Relaxed structures: amorphous Si80B20 oxynitride with 26% N

A learned potential made each cell by melting and quenching, and DFT then relaxed it at 0 K.

A cell of the glass, with its volume free (B7N17O47Si31), relaxed in r2SCAN+rVV10:
102
Lattice="11.1503 0 0 0 11.1503 0 0 0 11.1503" pbc="T T T"
Si 6.604 5.7 0.028
N 9.694 2.638 0.464
N 1.292 3.725 0.462
N 3.94 8.51 0.688
Si 10.891 9.39 0.676
Si 0.278 2.333 0.778
O 7.745 4.799 0.811
Si 1.016 6.86 0.834
N 1.061 8.469 0.85
O 5.369 6.151 0.956
O 2.433 10.928 1.108
O 5.033 11.06 1.111
N 2.571 6.106 1.27
Si 3.739 10.026 1.404
Si 8.638 3.604 1.494
Si 4.051 6.965 1.479
Si 2.211 4.49 1.674
O 11.031 6.305 1.935
O 10.328 9.933 2.116
O 3.561 3.722 2.192
O 0.468 1.671 2.256
O 7.633 2.58 2.347
O 9.622 4.249 2.592
Si 5.18 0.188 2.715
O 1.209 4.399 2.967
Si 10.915 5.133 3.029
B 9.456 10.342 3.03
O 4.416 7.136 3.068
N 4.038 10.094 3.089
O 4.776 1.677 3.174
N 9.334 0.645 3.29
N 6.731 11.109 3.338
Si 7.803 1.329 3.372
Si 3.935 2.975 3.564
Si 10.859 1.336 3.652
O 8.738 9.446 3.804
O 1.521 9.522 4.28
Si 3.098 9.779 4.445
Si 7.279 9.829 4.418
O 10.717 2.683 4.515
Si 4.847 7.623 4.527
O 0.348 0.32 4.715
O 2.722 2.729 4.687
O 10.712 5.281 4.666
O 4.661 3.844 4.787
N 6.378 8.443 4.79
N 7.462 1.919 5.044
B 0.666 10.211 5.101
O 3.637 8.452 5.189
O 3.365 11.087 5.37
Si 10.686 3.908 5.543
B 8.235 2.817 5.635
B 3.545 3.481 5.564
O 5.261 6.473 5.637
B 6.772 0.8 5.795
O 8.027 6.32 5.781
O 7.373 10.727 5.821
Si 6.661 7.213 6.035
O 5.557 1.051 6.337
N 9.108 3.607 6.269
O 0.231 9.697 6.279
Si 4.174 0.258 6.702
O 0.541 3.867 6.786
N 3.273 3.709 6.95
O 9.887 7.676 7.049
Si 8.63 6.724 7.265
Si 10.778 8.926 7.551
Si 1.827 4.326 7.706
N 7.123 7.483 7.693
O 4.272 10.108 7.692
N 3.228 0.992 7.927
Si 8.72 3.896 7.927
O 7.125 3.586 7.988
O 1.543 5.884 7.953
O 9.077 5.449 8.186
Si 3.484 2.626 8.299
O 9.855 9.938 8.388
O 0.749 8.31 8.519
B 3.448 10.838 8.591
O 9.463 2.85 8.908
O 4.921 2.589 9.055
N 2.242 3.464 9.147
Si 1.404 6.973 9.153
Si 6.709 8.099 9.259
Si 6.294 3.323 9.381
O 5.162 8.446 9.455
O 7.497 9.493 9.464
O 2.897 7.405 9.567
Si 8.993 10.02 9.762
N 2.953 10.268 9.792
O 8.913 0.452 10.096
O 5.957 4.726 10.059
Si 3.713 8.664 10.131
Si 8.878 2.036 10.226
O 7.295 2.461 10.332
B 1.708 3.004 10.391
O 0.645 6.325 10.431
O 7.196 6.989 10.381
N 1.295 1.636 10.637
Si 1.752 11.138 10.796
O 0.226 10.63 10.864
O 9.516 9.06 10.962

A cell of the glass, with its volume free (B7N17O47Si31), relaxed in r2SCAN+rVV10:
102
Lattice="11.011 0 0 0 11.011 0 0 0 11.011" pbc="T T T"
O 7.704 9.6 0.005
Si 4.724 0.149 0.139
Si 0.903 1.862 0.126
Si 7.661 4.128 0.303
N 6.686 5.543 0.302
O 2.241 5.584 0.312
N 6.529 2.871 0.467
O 10.909 7.367 0.527
O 1.857 3.047 0.612
O 3.359 10.4 0.591
O 4.208 3.96 0.86
Si 7.185 1.455 1.039
O 9.902 10.334 1.057
O 5.956 0.365 1.2
Si 2.67 4.307 1.198
O 0.229 1.379 1.517
N 8.431 4.391 1.821
Si 7.183 5.643 2.01
Si 10.862 7.419 2.118
O 8.06 6.953 2.18
Si 10.628 0.096 2.298
O 7.788 1.717 2.525
N 10.771 5.814 2.712
N 2.44 4.796 2.801
O 9.844 8.498 2.815
N 1.374 7.682 2.889
O 0.905 10.331 2.852
Si 9.729 4.495 2.996
O 6.178 5.494 3.279
Si 1.347 6.037 3.377
Si 8.47 7.878 3.411
O 10.858 3.346 3.494
O 7.181 8.835 3.485
O 9.655 0.44 3.58
Si 1.583 9.16 3.724
O 3.175 9.442 3.879
Si 8.221 1.14 3.98
O 4.462 7.198 4.181
O 8.848 4.9 4.318
O 7.008 0.173 4.416
Si 2.718 4.361 4.43
Si 5.285 5.87 4.592
B 0.476 2.944 4.685
Si 6.777 9.667 4.803
O 4.269 4.613 4.865
Si 4.037 8.572 4.933
N 1.97 2.93 5.025
N 1.661 5.64 5.015
N 8.909 7.227 4.968
B 9.306 5.859 5.19
O 0.995 9.175 5.242
O 8.212 2.079 5.332
O 5.304 9.462 5.343
O 10.652 2.585 5.696
O 7.807 9.131 5.913
O 6.044 6.334 5.999
B 8.833 8.217 6.017
O 10.111 5.472 6.226
O 3.208 8.239 6.275
Si 0.732 5.673 6.473
Si 1.683 8.684 6.673
Si 2.244 2.872 6.804
Si 8.104 1.704 6.933
O 5.981 4.289 6.984
O 8.488 0.148 7.111
N 0.801 7.25 7.134
O 3.84 2.718 7.161
B 6.101 5.625 7.196
N 9.56 8.487 7.216
Si 10.902 2.8 7.306
N 1.082 4.159 7.327
O 6.559 1.923 7.521
N 1.241 1.707 7.623
Si 5.358 3.028 7.744
B 10.681 7.834 7.854
N 1.62 9.834 7.888
N 9.335 2.439 7.975
Si 8.703 9.8 7.969
Si 1.456 0.287 8.501
O 6.292 6.135 8.461
O 7.264 9.259 8.493
O 10.702 7.932 9.204
O 5.148 3.509 9.28
O 9.577 10.324 9.292
Si 9.219 2.402 9.73
O 2.185 7.279 9.788
Si 6.548 9.261 9.926
O 5.372 10.374 9.9
O 8.586 3.866 10.035
O 4.194 6.009 10.014
Si 5.784 6.319 10.027
O 10.784 2.467 10.147
N 1.624 0.576 10.196
Si 0.816 7.961 10.347
B 2.911 6.292 10.369
O 5.884 7.886 10.359
O 4.243 1.609 10.685
N 8.42 1.2 10.778
Si 4.996 3.026 10.826
Si 8.971 10.579 10.783
B 2.149 10.41 10.94
O 1.35 9.336 10.99

A cell of the glass, with its volume free (B7N17O47Si31), relaxed in r2SCAN+rVV10:
102
Lattice="11.3306 0 0 0 11.3306 0 0 0 11.3306" pbc="T T T"
Si 10.238 7.472 0.107
O 0.367 8.06 0.092
O 2.1 3.464 0.193
N 4.753 6.975 0.233
N 3.413 0.925 0.299
B 10.002 4.733 0.313
O 4.673 9.945 0.336
O 6.264 0.63 0.717
O 4.522 3.305 0.899
Si 3.146 2.467 0.995
Si 6.088 3.617 1.035
B 5.347 6.132 1.007
O 7.384 8.384 1.025
N 1.89 9.966 1.018
Si 3.452 10.731 1.102
Si 9.533 0.468 1.436
B 7.053 1.184 1.662
N 10.036 4.647 1.743
N 6.104 5.23 1.736
O 9.75 7.576 1.676
O 10.585 10.616 1.762
O 10.256 1.837 1.885
O 6.833 2.509 1.976
Si 8.228 7.619 2.149
O 8.098 0.459 2.218
Si 0.743 10.24 2.333
O 2.798 2.153 2.573
Si 9.984 3.178 2.692
O 3.789 11.023 2.663
O 0.792 6.33 2.963
Si 10.951 5.241 3.09
O 1.322 0.089 3.297
Si 6.375 5.972 3.341
O 0.414 8.955 3.273
Si 2.809 0.755 3.434
N 7.755 6.875 3.456
O 5.124 7.058 3.455
O 8.675 3.275 3.621
O 11.304 3.688 3.554
Si 1.012 7.628 3.939
O 2.598 7.864 4.012
O 10.02 5.724 4.353
N 6.249 4.679 4.472
Si 3.893 7.056 4.488
Si 7.493 3.466 4.705
O 3.586 5.454 4.653
O 6.757 2.004 4.814
O 3.33 0.821 4.96
Si 4.777 4.602 5.395
O 0.318 7.306 5.42
O 4.371 3.079 5.488
Si 10.498 6.207 5.804
B 6.895 1.287 5.976
O 4.292 7.65 5.955
Si 4.169 1.611 6.11
O 8.151 3.807 6.13
O 8.199 1.094 6.418
N 5.689 0.939 6.716
O 4.785 5.308 6.888
N 9.915 5.645 7.179
Si 4.043 6.729 7.277
N 3.252 1.88 7.53
Si 8.913 4.318 7.471
O 2.411 6.677 7.671
O 1.005 0.567 7.799
Si 8.846 1.391 7.879
N 9.721 2.878 8.119
B 2.235 1.076 8.17
B 3.923 2.907 8.42
Si 5.855 1.224 8.459
N 9.671 0.041 8.611
N 5.356 2.868 8.609
O 7.7 4.497 8.567
N 4.384 7.396 8.814
N 7.488 1.181 8.963
Si 11.31 0.259 9.091
O 3.152 3.755 9.125
Si 2.717 7.145 9.246
Si 6.406 3.997 9.401
O 0.58 4.103 9.408
O 2.506 0.815 9.488
Si 10.669 3.074 9.57
N 4.944 0.352 9.658
O 5.49 5.259 9.676
Si 8.405 0.01 9.834
O 2.25 8.582 9.825
O 6.904 7.453 9.912
O 11.306 1.637 9.965
Si 5.403 6.821 10.021
O 0.387 10.345 10.032
Si 2.02 4.317 10.112
B 3.648 0.736 10.202
O 2.252 5.929 10.236
N 7.227 10.146 10.295
O 9.268 8.395 10.526
Si 7.672 8.582 10.732
O 6.828 3.521 10.924
O 9.826 3.618 10.862
Si 1.256 9.287 10.883
Si 5.797 10.888 10.924
O 10.153 5.938 10.989
O 9.158 0.44 11.206
